Relaxed structures from a DFT study of randomly placed interstitial O atoms in Co (P63/mmc); 6.2 per 100 lattice sites, begun with parallel moments

They can include metastable forms, forms that only their symmetry keeps from distorting, and reference structures, such as a clean host or a free molecule. Many lattices were held, and may come from another functional. Learned potentials proposed many of the starting structures, and made any amorphous part.

A periodic cell (192 Co and 12 O atoms, net moment 307 μB), relaxed in PBEsol with the lattice free:
204
Lattice="11.2623 2.1637 4.0107 5.0063 0.0056 -12.0369 -2.5051 13.0075 -0.0068" pbc="T T T"
Co 6.225 7.989 -11.068
Co 4.991 1.425 -11.046
Co 7.386 1.387 -10.979
Co 6.219 3.583 -11.038
Co 5.091 5.719 -10.999
Co 3.756 8.101 -10.999
Co 4.88 10.135 -11.01
Co 3.708 12.31 -11.037
Co 7.283 7.103 -9.23
Co 12.54 2.9 -9.062
Co 8.797 4.959 -9.067
Co 10.142 7.267 -9.131
Co 6.122 9.479 -9.086
Co 8.868 9.541 -9.091
Co 11.208 9.503 -9.106
Co 7.5 11.628 -9.053
Co 10.031 11.619 -9.064
Co 8.801 13.741 -9.059
Co 3.778 0.719 -9.024
Co 6.229 0.708 -9.021
Co 5.054 2.831 -9.038
Co 7.507 2.869 -9.024
Co 10.066 2.88 -9.037
Co 6.264 4.974 -9.036
Co 11.332 5.008 -9.045
Co 3.903 5.059 -9.02
Co 4.937 7.234 -9.048
Co 2.477 7.299 -9.039
Co 3.712 9.452 -9.024
Co 2.511 11.583 -9.027
Co 4.983 11.604 -9.02
Co 6.255 13.753 -9.027
O 7.528 8.656 -8.106
O 2.539 4.31 -7.976
O 8.76 6.572 -8.04
O 12.559 8.682 -8.043
O 14.968 8.672 -8.031
Co 7.386 1.366 -7.067
Co 10.091 1.406 -7.117
Co 8.788 3.668 -7.076
Co 3.718 8.08 -7.077
Co 8.647 12.243 -7.091
Co 11.36 12.302 -7.114
Co 12.55 14.488 -7.054
Co 10.04 14.577 -7.118
Co 4.999 1.395 -7.002
Co 3.865 3.441 -6.961
Co 6.243 3.586 -7.017
Co 11.311 3.604 -7.035
Co 13.782 3.593 -7.039
Co 5.165 5.736 -7.039
Co 10.118 5.707 -6.966
Co 12.527 5.696 -7.006
Co 15.048 5.703 -7.015
Co 2.267 5.937 -7.023
Co 6.161 7.961 -6.975
Co 2.468 10.149 -7.007
Co 4.949 10.159 -7.006
Co 7.453 10.224 -6.982
Co 10.022 10.166 -7.006
Co 12.506 10.276 -6.999
Co 1.252 12.298 -7.006
Co 3.72 12.268 -7.014
Co 6.217 12.277 -7.038
Co 13.752 12.326 -7.049
Co 7.469 5.688 -6.946
Co 11.226 7.91 -6.946
Co 13.77 7.725 -6.83
Co 8.878 8.084 -6.807
O 8.756 2.13 -5.992
O 3.764 6.476 -6.009
O 10.005 13.048 -6.032
Co 13.783 4.914 -5.06
Co 3.741 0.717 -5.005
Co 5.007 2.848 -4.996
Co 2.486 2.85 -4.99
Co 12.531 2.897 -4.988
Co 1.207 5.018 -4.963
Co 6.264 5.017 -4.966
Co 8.742 5.045 -4.967
Co 11.256 4.991 -4.999
Co 10.001 7.039 -4.99
Co 7.449 7.192 -4.99
Co 12.381 7.196 -5.022
Co 2.388 7.311 -4.956
Co 1.22 9.425 -5.023
Co 3.721 9.436 -5.002
Co 6.211 9.42 -5.004
Co 8.608 9.53 -4.997
Co 11.349 9.494 -5.047
Co 4.976 11.55 -5.019
Co -0.017 11.585 -5.027
Co 2.483 11.564 -5.023
Co 7.438 11.58 -4.99
Co 12.529 11.605 -4.998
Co 3.698 13.688 -5.004
Co 11.37 13.814 -4.956
Co 7.396 2.916 -4.938
Co 10.112 2.932 -4.932
Co 3.74 4.912 -4.937
Co 5.078 7.292 -4.921
Co 9.989 11.527 -4.933
Co 6.206 13.604 -4.918
Co 8.669 13.765 -4.901
O 9.968 8.675 -4.029
Co 1.252 12.266 -3.062
Co 2.488 1.423 -3.029
Co 5.018 1.422 -3.019
Co 7.488 1.433 -2.985
Co 13.749 3.544 -2.976
Co 1.238 3.594 -3.023
Co 3.758 3.562 -3.013
Co 6.26 3.6 -2.991
Co 8.75 3.594 -2.978
Co 11.259 3.583 -2.972
Co 9.987 5.705 -2.958
Co 2.49 5.771 -3.024
Co 5.025 5.766 -2.998
Co 7.492 5.755 -2.995
Co 1.235 7.96 -3.044
Co 3.744 7.96 -3.014
Co 6.255 7.965 -3
Co -0.008 10.136 -3.05
Co 2.504 10.119 -3.044
Co 4.992 10.127 -3.019
Co 7.443 10.155 -2.971
Co 12.468 10.224 -2.999
Co 3.769 12.281 -3.036
Co 6.237 12.273 -2.983
Co 8.722 12.302 -2.982
Co 11.241 12.333 -2.99
Co 7.476 14.454 -2.97
Co 9.991 14.455 -2.987
Co 12.407 5.694 -2.916
Co 8.636 7.876 -2.942
Co 11.242 7.877 -2.89
Co 9.983 10.241 -2.927
Co 3.765 0.624 -1.13
Co 2.389 2.916 -1.066
Co 1.24 5.016 -1.065
Co 3.776 4.953 -1.105
Co 0.055 7.272 -1.086
Co 2.421 7.267 -1.07
Co 5.135 7.286 -1.056
Co 1.25 9.316 -1.101
Co 3.806 9.425 -1.065
Co -1.28 9.453 -1.074
Co -0.121 11.643 -1.103
Co 2.637 11.626 -1.093
Co 1.203 0.709 -1.031
Co -0.013 2.86 -1.013
Co 5.147 2.92 -1.049
Co 7.551 2.887 -0.997
Co 10.025 2.887 -0.993
Co 12.503 2.879 -0.995
Co 6.324 5.036 -1.02
Co 8.77 5.039 -0.997
Co 11.247 5.022 -0.979
Co 7.521 7.207 -0.992
Co 9.996 7.188 -0.975
Co 6.271 9.41 -1.022
Co 8.745 9.4 -1.006
Co 11.245 9.402 -1.002
Co 5.041 11.574 -1.022
Co 7.521 11.589 -1.012
Co 10 11.601 -1.012
Co 3.82 13.713 -1.029
Co 6.274 13.731 -1.008
Co 8.755 13.741 -1.014
O 3.76 2.131 -0.018
O 3.778 6.504 0.016
O 1.248 10.869 -0.04
Co 7.499 10.171 0.92
Co 10.039 10.154 0.921
Co 7.555 1.448 0.984
Co 6.335 3.609 1.001
Co 8.797 3.605 0.992
Co 11.272 3.599 0.998
Co 2.411 5.64 0.985
Co 5.186 5.721 1.03
Co 7.573 5.76 0.988
Co 10.031 5.753 0.99
Co 8.788 7.947 0.968
Co 11.268 7.945 0.973
Co 6.344 7.999 0.98
Co 3.806 8.107 1.01
Co 2.626 10.12 1.006
Co 5.055 10.165 0.954
Co 3.818 12.304 0.989
Co 6.28 12.316 0.97
Co 8.767 12.311 0.964
Co 7.527 14.458 0.979
Co 9.992 14.458 0.966
Co 5.147 1.387 1.05
Co 3.795 3.662 1.076
Co 1.25 12.384 1.079
Co 8.752 9.61 2.773
Co 7.521 7.081 2.944
Co 10.048 7.086 2.937
Co 7.509 11.649 2.943
Co 10.017 2.882 2.987
Co 8.781 5.013 3.002
Co 6.275 13.77 2.962
Co 8.744 13.753 2.974

A periodic cell (192 Co and 12 O atoms, net moment 309.5 μB), relaxed in PBEsol with the lattice free:
204
Lattice="1.2454 -2.1774 12.0357 -11.2785 -6.5199 0.0093 6.2529 -10.8381 -4.0058" pbc="T T T"
Co -5.044 -15.86 -2.999
Co -2.574 -15.845 -2.981
Co -3.79 -13.712 -2.991
Co -1.315 -13.712 -2.98
Co 1.167 -13.699 -2.962
Co 5.023 -11.518 -3.008
Co 3.78 -9.342 -2.987
Co -0.153 -11.6 -2.926
Co 2.595 -11.595 -2.939
Co -3.7 -16.529 -1.051
Co -3.728 -8.132 -1.071
Co -2.392 -5.737 -1.067
Co -5.017 -14.405 -1.002
Co -2.528 -14.426 -0.979
Co -0.048 -14.412 -0.955
Co -6.262 -12.312 -0.999
Co -3.766 -12.304 -0.987
Co -1.291 -12.295 -0.976
Co 1.222 -12.262 -0.979
Co 3.702 -12.257 -0.978
Co -7.5 -10.176 -0.99
Co -5.012 -10.195 -0.987
Co -2.519 -10.175 -0.998
Co -0.029 -10.135 -0.986
Co 2.5 -10.103 -0.979
Co 4.903 -10.04 -1.047
Co -6.233 -8.142 -1.019
Co -1.223 -8.013 -1.033
Co 1.277 -7.951 -0.99
Co 3.79 -7.946 -0.998
Co 0.043 -5.806 -1.037
Co 2.531 -5.77 -1.009
Co 1.273 -3.627 -1.035
O -5.034 -17.332 0.047
O -6.218 -6.543 0.017
O -3.77 -6.538 -0.033
Co -0.099 -7.333 0.916
Co 2.652 -7.291 0.919
Co -1.103 -5.07 0.914
Co 1.306 -4.922 0.92
Co -2.51 -15.853 1.04
Co -6.24 -13.739 1.021
Co -3.76 -13.724 1.021
Co -1.284 -13.744 1.026
Co 1.209 -13.727 1.032
Co -7.461 -11.59 0.989
Co -5.007 -11.62 1.011
Co -2.516 -11.615 1.015
Co -0.032 -11.62 1.002
Co 2.469 -11.59 1.011
Co -6.258 -9.483 1.031
Co -3.756 -9.525 1.026
Co -1.269 -9.489 0.989
Co 1.234 -9.481 0.976
Co -8.746 -9.412 1
Co 3.731 -9.398 1.026
Co -2.447 -7.43 1.004
Co -10.031 -7.212 0.992
Co -3.954 -4.954 1.012
Co 0.053 -2.851 0.964
Co -2.469 -2.795 0.974
Co -5.006 -15.763 1.081
Co 4.889 -11.639 1.061
Co -7.62 -7.259 1.056
Co -6.357 -4.928 1.097
Co -4.959 -7.45 1.205
O 1.28 -6.531 1.943
O -2.441 -4.4 2.059
Co -0.045 -10.207 2.946
Co 0.024 -1.505 2.935
Co -3.762 -16.62 3.045
Co -1.282 -16.599 3.034
Co -5.001 -14.462 3.037
Co -2.526 -14.474 3.029
Co -0.035 -14.465 3.015
Co 2.468 -14.454 3.007
Co -6.237 -12.334 3.022
Co -3.763 -12.337 3.022
Co -1.283 -12.339 3.011
Co 1.237 -12.309 3.007
Co 3.753 -12.292 2.997
Co 6.252 -12.293 3.032
Co -7.48 -10.251 2.979
Co -4.991 -10.218 3.018
Co -2.519 -10.208 3.018
Co 2.52 -10.162 2.978
Co 5.032 -10.134 2.998
Co -1.294 -8.152 2.98
Co 1.282 -8.118 2.951
Co 3.819 -7.976 3.013
Co -8.84 -7.89 2.954
Co -6.199 -7.947 3.027
Co -2.877 -5.981 3.026
Co -7.568 -5.728 3.035
Co 1.273 -3.55 3.013
Co -3.786 -8.126 3.079
Co -5.154 -5.781 3.083
Co 2.626 -5.729 3.051
Co 0.126 -5.578 3.069
Co -3.87 -3.554 3.086
Co -1.149 -3.469 3.074
O -1.285 -6.476 3.918
O -7.542 -8.695 4.083
Co 1.04 -9.364 4.816
Co 3.757 -13.61 4.94
Co 2.569 -11.627 4.945
Co 3.903 -9.434 4.947
Co -3.796 -18.045 5.014
Co -4.992 -15.898 5.027
Co -2.533 -15.886 5.032
Co -0.047 -15.891 5.017
Co -1.309 -13.757 5.016
Co 1.164 -13.765 4.958
Co -6.227 -13.731 5.023
Co -3.773 -13.748 5.032
Co -5.012 -11.614 5.025
Co -2.554 -11.605 5.023
Co -0.135 -11.627 4.965
Co 5.043 -11.544 5.003
Co -1.337 -9.453 5.034
Co 2.509 -7.117 4.955
Co -6.301 -5.031 5.032
Co -2.549 -2.889 5.037
Co -7.488 -11.615 5.061
Co -8.882 -9.471 5.14
Co -6.151 -9.495 5.1
Co -3.778 -9.468 5.052
Co -9.95 -7.258 5.149
Co -2.612 -7.319 5.108
Co -5 -7.233 5.052
Co 0.028 -7.239 5.064
Co -7.527 -7.093 5.106
Co -3.841 -5.046 5.066
Co -1.301 -4.954 5.09
Co 1.287 -5.031 5.069
Co -0.006 -2.9 5.057
O 2.484 -8.703 5.971
O 1.299 -10.824 6.076
Co -3.763 -16.6 7.034
Co -1.325 -16.573 7.046
Co -2.57 -14.452 7.035
Co -0.144 -14.495 7.019
Co 2.259 -14.538 7.006
Co -5.008 -14.442 7.033
Co 0.958 -12.431 7.028
Co -6.257 -12.294 7.035
Co -3.808 -12.306 7.027
Co -1.38 -12.32 7.031
Co 6.297 -12.258 7.016
Co 3.949 -12.184 6.995
Co -7.522 -10.157 7.047
Co -5.008 -10.167 7.043
Co -2.54 -10.142 7.041
Co 5.111 -10.096 7.034
Co -6.281 -7.97 7.022
Co -3.792 -7.985 7.033
Co -1.276 -7.974 7.022
Co -5.057 -5.789 7.004
Co -2.539 -5.787 7.017
Co 0.002 -5.784 7.017
Co 2.516 -5.754 7.042
Co -1.254 -3.596 7.023
Co 1.214 -3.639 7.047
Co -0.142 -10.113 7.102
Co -8.777 -7.969 7.069
Co 1.167 -7.888 7.083
Co 3.859 -7.893 7.066
Co 2.731 -10.11 7.247
O 2.535 -12.948 7.994
Co -5.035 -7.201 8.94
Co -3.871 -5.134 8.946
Co -5.007 -15.895 9.04
Co -3.783 -13.753 9.041
Co -6.245 -13.743 9.042
Co -1.318 -13.75 9.042
Co -7.493 -11.638 9.017
Co -5.004 -11.618 9.042
Co -2.543 -11.611 9.025
Co -8.878 -9.501 8.969
Co -6.149 -9.486 8.975
Co -3.75 -9.431 9.006
Co -1.263 -9.406 9.036
Co -2.478 -7.254 8.956
Co 0.012 -7.243 9.023
Co 2.518 -7.235 9.028
Co -7.541 -7.104 8.974
Co -1.133 -5.12 8.955
Co 1.27 -5.094 9.022
Co 0.032 -2.868 9.011
Co -0.093 -11.575 9.06
Co 1.241 -9.396 9.063
Co 3.822 -9.36 9.103
Co 2.477 -11.465 9.151
O -7.533 -8.721 10.017
O -2.486 -4.296 10.011
Co -3.801 -7.768 10.801
Co -6.282 -7.759 11.044
Co 0.067 -5.809 11.027
Co -5.092 -5.746 11.037
Co 1.259 -3.628 11.04
Co -7.545 -10.304 11.068
Co -8.862 -7.882 11.096
Co -2.493 -5.84 11.068
Co -1.073 -3.569 11.058

A periodic cell (192 Co and 12 O atoms, net moment 308.6 μB), relaxed in PBEsol with the lattice free:
204
Lattice="-5.0191 8.6724 8.0199 -5.0037 -8.68 8.037 9.9936 -0.0172 8.0106" pbc="T T T"
Co -0.023 -1.469 3.014
Co -1.273 0.688 3.049
Co 1.154 0.746 2.979
O 2.551 -0.014 4.03
O 4.977 -0.025 4.03
Co -2.465 -2.763 4.945
Co 0.063 -2.871 4.997
Co -1.24 -0.716 5.031
Co -2.495 1.418 5.033
Co 1.167 -0.769 5.088
Co -0.043 1.454 5.053
Co 2.44 1.565 5.091
Co -1.238 3.583 5.051
Co 3.765 -0.964 5.237
O -2.431 -4.376 5.943
Co 1.28 -3.622 7.016
Co -3.786 -3.536 7.013
Co -2.479 -1.402 7.018
Co 0.004 -1.449 7.032
Co -3.739 0.734 7.008
Co -1.247 0.72 7.027
Co 1.222 0.724 7.046
Co 0 2.875 7.043
Co 2.464 2.894 7.045
Co -1.236 5.024 7.031
Co -2.492 -5.862 7.112
Co -1.109 -3.569 7.059
Co 5.004 -1.563 7.085
Co 2.462 -1.486 7.078
Co 6.132 0.5 7.091
Co 3.682 0.7 7.072
Co -2.452 2.853 7.054
Co -3.649 5.053 7.098
Co -5.044 -3.106 8.845
Co -2.528 -7.257 9.023
Co -3.728 -5.124 9.039
Co -1.223 -5.085 9.017
Co 1.261 -5.066 8.994
Co -2.38 -2.948 8.976
Co 0.034 -2.891 9.014
Co 2.52 -2.91 9.006
Co 4.991 -2.942 9.025
Co 6.234 -0.809 9.048
Co -1.229 -0.685 8.994
Co 1.249 -0.711 9.018
Co 3.754 -0.746 9.017
Co -3.712 -0.584 8.968
Co -0.013 1.446 9.024
Co 2.466 1.432 9.028
Co -4.991 1.451 9.017
Co -2.488 1.463 9.029
Co -3.731 3.598 9.038
Co -1.245 3.606 9.036
Co 1.222 3.599 9.031
Co 3.675 3.588 9.042
Co -0.022 5.746 9.03
Co -4.995 5.758 9.047
Co -5 -7.312 9.102
Co 8.739 -0.818 9.066
Co 7.372 1.29 9.135
Co 4.942 1.398 9.051
Co -2.487 5.734 9.06
Co -3.774 7.906 9.051
O -3.791 -2.182 9.996
Co -1.228 -7.771 10.835
Co 1.26 -3.718 10.943
Co -0.112 -1.35 10.938
Co -2.527 -5.76 11.025
Co 2.481 -5.789 10.981
Co -0.016 -5.734 11.006
Co -1.271 -3.65 11.008
Co 3.77 -3.617 10.981
Co 6.253 -3.572 10.971
Co 2.59 -1.375 10.956
Co 4.996 -1.43 11.006
Co 7.498 -1.448 11.032
Co 3.721 0.722 11.026
Co -6.191 0.79 10.994
Co -3.714 0.777 11.046
Co -1.255 0.754 11.024
Co 1.231 0.763 11.01
Co 4.955 2.841 11.04
Co -4.956 2.892 11.008
Co -2.484 2.896 11.026
Co -0.009 2.883 11.026
Co 2.462 2.856 11.023
Co -3.753 5.028 11.039
Co -1.257 5.013 11.046
Co 1.228 5.008 11.028
Co 3.671 5.004 11.02
Co -6.226 5.077 11.012
Co -2.538 7.078 10.995
Co 0.007 7.072 10.966
Co -4.999 -5.83 11.101
Co -6.277 -3.747 11.137
Co -3.759 -3.735 11.107
Co -2.432 -1.379 11.079
Co 6.193 0.679 11.058
Co 7.476 2.813 11.063
Co -5.011 -1.269 11.212
O 1.204 -2.144 12.002
Co 4.996 -2.786 12.94
Co 2.552 -7.284 12.97
Co -1.325 -5.018 13.031
Co 1.184 -4.996 12.982
Co 3.672 -5.028 12.957
Co 5.989 -4.898 12.997
Co 2.577 -2.908 13.018
Co 3.764 -0.678 13.032
Co 6.26 -0.713 13.029
Co -4.891 1.446 13.037
Co 2.471 1.434 13.021
Co 4.984 1.399 13.017
Co -7.252 1.457 12.988
Co -2.47 1.456 13.035
Co -0.016 1.457 13.024
Co 3.62 3.515 12.979
Co 6.356 3.503 13.002
Co -6.034 3.581 12.964
Co -3.698 3.595 13.027
Co -1.25 3.585 13.034
Co 1.223 3.566 13.033
Co -0.006 5.672 13.049
Co 2.446 5.729 13.016
Co 4.934 5.844 12.974
Co -0.108 -7.098 13.074
Co -3.774 -5.062 13.08
Co -7.477 -2.938 13.075
Co -5.013 -2.916 13.093
Co -2.559 -2.881 13.05
Co -0.195 -2.894 13.05
Co -6.102 -0.75 13.125
Co -3.708 -0.713 13.087
Co -1.293 -0.671 13.05
Co 1.218 -0.593 13.084
Co -2.512 5.702 13.054
Co 1.297 7.784 13.076
O 4.982 4.293 14.031
O -7.542 -0.034 14.106
O 1.388 -6.53 14.257
Co 3.838 -3.473 14.851
Co 3.723 -8.197 15.008
Co 4.992 -5.748 15.025
Co 1.059 -3.456 14.953
Co -0.075 -1.387 15.029
Co 2.48 -1.408 14.994
Co 5.013 -1.387 14.999
Co -3.716 0.712 15.043
Co -1.264 0.737 15.033
Co 3.727 0.726 15.018
Co 1.229 0.751 15.025
Co -4.942 2.882 15.039
Co -2.504 2.879 15.024
Co -0.025 2.877 15.026
Co 2.446 2.85 15.047
Co -1.275 5.018 15.04
Co 1.212 5.004 15.043
Co -0.137 -5.719 15.124
Co 2.457 -5.214 15.129
Co -3.776 -3.64 15.065
Co -1.35 -3.624 15.052
Co -4.962 -1.498 15.101
Co -2.521 -1.453 15.055
Co -8.886 0.761 15.143
Co -6.122 0.774 15.131
Co 4.996 2.744 15.094
Co 3.615 5.06 15.103
Co 2.455 7.139 15.056
Co 4.935 7.161 15.096
Co -7.508 -1.597 15.16
O 3.524 -6.58 15.924
Co 2.484 -3.196 16.78
Co 1.193 -0.632 16.948
Co -0.178 -2.952 16.996
Co -3.768 -0.735 17.048
Co -1.325 -0.71 17.01
Co 3.735 -0.617 16.965
Co -2.501 1.446 17.022
Co -0.032 1.446 17.011
Co -4.948 1.468 17.014
Co 2.495 1.45 17.024
Co -1.287 3.606 17.008
Co 1.22 3.602 17.019
Co 3.755 3.597 17.037
Co 1.118 -5.15 17.132
Co -2.571 -2.91 17.057
Co -6.253 -0.757 17.061
Co 2.473 5.748 17.057
Co 3.767 -5.138 17.2
O 1.266 -2.224 18
O 3.705 -2.207 18.019
Co -0.129 2.925 18.946
Co -2.52 -1.498 19.027
Co -1.289 0.681 19.001
Co 1.219 0.656 18.959
Co -3.688 0.752 18.988
Co 2.572 2.987 18.963
Co 1.197 -3.772 19.101
Co -0.127 -1.431 19.068
Co 2.514 -1.298 19.247
O 1.263 2.162 20.095
Co -1.32 -0.786 21.042
Co 1.071 -0.821 21.079
Co -0.17 1.377 21.07
